Relaxed surfaces of Al3ZnAs3Se (Pmn21)

Miller indices refer to the conventional cell with roughly a = 8.0 Å, b = 6.9 Å, c = 6.5 Å. A slab's termination, or an adsorbate's site, needn't be the most stable one. Unless it was free, the lattice is the bulk crystal's, which may come from another functional.

A (010) slab (12 Al, 12 As, 4 Se and 4 Zn atoms), relaxed in r2SCAN:
32
Lattice="6.5928 0 0 0 8.0223 0 0 0 25.4902" pbc="T T F"
As 5.813 4.011 6.756
Se 5.852 0 6.888
Al 3.586 4.011 7.518
Zn 3.553 0 7.56
As 2.386 2.022 8.117
Al 6.489 2.061 8.098
As 2.386 6 8.117
Al 6.489 5.961 8.098
Al 3.254 1.954 10.423
As 5.698 2.001 10.422
As 5.698 6.022 10.422
Al 3.254 6.069 10.423
Al 6.542 0 11.495
As 2.393 0 11.603
Se 2.434 4.011 11.615
Zn 6.415 4.011 11.565
Zn 3.118 0 13.925
Se 5.73 0 13.875
As 5.689 4.011 13.887
Al 3.245 4.011 13.995
As 2.402 2.01 15.068
Al 6.55 2.058 15.068
As 2.402 6.012 15.068
Al 6.55 5.965 15.068
Al 3.192 1.95 17.393
As 5.682 1.989 17.373
As 5.682 6.033 17.373
Al 3.192 6.072 17.393
Zn 0.256 4.011 17.931
Al 0.289 0 17.972
Se 2.555 4.011 18.602
As 2.517 0 18.735

A (120) slab (24 Al, 24 As, 8 Se and 8 Zn atoms), relaxed in r2SCAN:
64
Lattice="6.5928 0 0 0 17.4736 0 0 0 26.1217" pbc="T T F"
As 5.76 1.247 6.835
As 2.438 3.789 7.057
Al 3.514 1.708 7.51
As 5.781 8.197 7.47
Al 0.19 3.234 7.704
Se 2.495 10.588 8.035
Al 3.591 8.481 8.312
Zn 0.092 10.153 8.463
Se 5.819 15.132 8.467
As 2.372 0.028 8.812
Al 6.476 17.47 8.819
Zn 3.512 15.416 9.093
Al 3.254 4.609 9.197
As 5.703 4.643 9.33
Al 6.534 6.937 9.395
As 2.393 6.86 9.607
As 5.709 11.559 10.14
Al 3.256 11.507 10.173
As 2.4 13.771 10.426
Al 6.537 13.857 10.422
Al 3.241 0.863 10.963
As 5.691 0.913 10.958
Se 2.438 3.232 11.19
Zn 6.415 3.225 11.195
Zn 3.134 7.828 11.749
Se 5.749 7.833 11.666
As 2.401 10.138 11.989
Al 6.547 10.209 12.012
Al 3.247 14.714 12.525
As 5.693 14.729 12.545
As 2.389 16.991 12.814
Al 6.536 16.992 12.754
As 5.686 4.166 13.307
Al 3.239 4.165 13.368
As 2.397 6.427 13.577
Al 6.544 6.443 13.596
Al 3.251 10.948 14.109
As 5.697 11.018 14.133
Zn 6.431 13.329 14.373
Se 2.452 13.324 14.456
Zn 3.119 0.458 14.926
Se 5.734 0.451 14.931
As 2.394 2.77 15.163
Al 6.537 2.82 15.159
Al 3.24 7.3 15.7
As 5.696 7.386 15.696
Al 6.553 9.649 15.948
As 2.412 9.598 15.981
As 5.689 14.296 16.515
Al 3.238 14.219 16.727
As 2.406 16.513 16.791
Al 6.551 16.547 16.925
Zn 0.216 5.741 17.028
Al 3.18 3.687 17.303
As 5.669 3.655 17.31
Se 2.523 6.025 17.655
Zn 3.389 11.004 17.659
Al 0.295 12.676 17.81
Se 5.791 10.569 18.087
Al 3.487 0.449 18.418
Al 0.217 1.975 18.612
As 2.485 12.96 18.651
As 5.734 17.368 19.065
As 2.464 2.436 19.287

A (230) slab (36 Al, 36 As, 12 Se and 12 Zn atoms), relaxed in r2SCAN:
96
Lattice="6.5928 0 0 0 27.7634 0 0 0 25.9633" pbc="T T F"
As 5.775 0.48 6.719
As 2.433 23.801 6.796
As 5.756 21.249 6.86
Se 2.504 2.927 7.009
Al 3.589 0.866 7.53
Zn 0.128 2.514 7.492
Al 3.508 21.782 7.477
Al 0.186 23.321 7.5
As 5.781 10.849 8.736
As 2.472 6.478 8.762
Al 3.252 24.862 8.825
Al 6.532 27.19 8.759
Se 5.814 17.869 8.889
As 5.671 4.063 9.004
Al 3.189 4.17 9.025
Se 2.491 13.287 8.986
Al 6.471 20.232 8.974
As 2.368 20.261 8.962
As 5.7 24.904 8.959
As 2.389 27.143 8.976
Al 0.248 6.116 9.484
Al 3.585 11.227 9.521
Zn 0.09 12.916 9.469
Zn 3.506 18.219 9.478
Al 3.244 7.455 10.845
Al 6.528 9.852 10.812
Se 5.737 0.546 10.927
Zn 3.119 0.584 10.995
As 2.39 2.909 10.959
Al 6.533 2.924 11.013
As 5.692 7.566 11.001
As 2.39 9.754 10.982
Al 3.249 14.455 10.999
As 5.701 14.51 10.964
As 2.393 16.735 10.99
Al 6.531 16.824 10.977
Al 3.235 21.341 11.002
As 5.685 21.386 10.997
Se 2.433 23.721 10.964
Zn 6.414 23.71 10.974
Al 6.53 20.204 12.94
Al 3.235 3.947 12.98
As 5.687 4.027 13.002
Se 2.455 6.346 13.002
Zn 6.431 6.358 12.988
Zn 3.135 10.974 12.975
Se 5.751 10.987 12.962
As 2.39 13.305 12.961
Al 6.531 13.385 12.983
Al 3.243 17.926 12.958
As 5.688 17.931 12.986
As 2.384 20.219 12.994
Al 3.234 24.891 13.024
As 5.68 24.877 12.969
As 2.392 27.164 12.978
Al 6.54 27.169 13.006
Al 3.236 14.408 14.95
Al 3.234 0.508 14.987
As 5.69 0.597 14.974
As 2.405 2.822 14.999
Al 6.546 2.877 14.964
As 5.686 7.578 14.981
As 2.396 9.766 14.962
As 5.687 14.423 15.004
Zn 6.415 16.748 14.968
Se 2.44 16.786 15.036
Zn 3.117 21.385 14.99
Se 5.73 21.375 15
As 2.389 23.709 14.966
Al 6.532 23.754 14.962
Al 6.541 9.877 15.119
Al 3.232 7.48 15.151
Al 0.289 6.105 16.442
Zn 3.386 4.416 16.495
Al 3.544 11.217 16.479
Zn 0.21 26.877 16.485
Al 6.485 13.162 16.939
Se 5.788 4.045 16.978
As 2.375 13.269 16.96
As 5.685 17.952 16.987
As 2.404 20.191 17.004
As 5.664 24.835 17.001
Al 3.175 24.863 16.989
Al 6.549 20.234 17.138
Se 2.518 27.227 17.074
As 2.485 6.483 17.227
As 5.768 10.855 17.201
Al 3.235 17.906 17.205
Al 0.293 16.466 18.434
Zn 3.425 14.818 18.471
Al 3.483 21.775 18.464
Al 0.212 23.314 18.486
Se 5.801 14.405 18.954
As 2.459 23.847 19.103
As 2.479 16.852 19.245
As 5.73 21.294 19.168

A (110) slab (12 Al, 12 As, 4 Se and 4 Zn atoms), relaxed in r2SCAN:
32
Lattice="6.5928 0 0 0 10.595 0 0 0 23.5686" pbc="T T F"
Se 2.5 2.31 6.994
As 5.771 10.447 7.212
Zn 0.126 1.999 7.558
Al 3.578 0.389 7.914
As 2.458 6.128 8.047
As 5.66 3.805 8.742
Al 3.178 3.911 8.741
Al 0.234 5.911 8.828
Al 6.519 9.832 9.429
As 2.38 9.779 9.601
Al 3.235 7.497 9.894
As 5.681 7.624 10.043
As 2.375 3.038 10.879
Al 6.513 3.068 10.935
Se 5.735 0.728 11.35
Zn 3.111 0.751 11.34
Se 2.439 6.829 12.219
Zn 6.408 6.807 12.228
Al 3.216 4.489 12.634
As 5.672 4.519 12.689
As 2.385 10.529 13.525
Al 6.532 0.061 13.675
As 5.677 8.374 13.968
Al 3.223 8.321 14.14
Al 3.53 1.647 14.74
Al 6.474 3.647 14.828
As 2.364 3.753 14.827
As 5.754 1.43 15.522
Al 0.282 7.169 15.655
Zn 3.422 5.559 16.01
As 2.474 7.705 16.357
Se 5.796 5.248 16.575
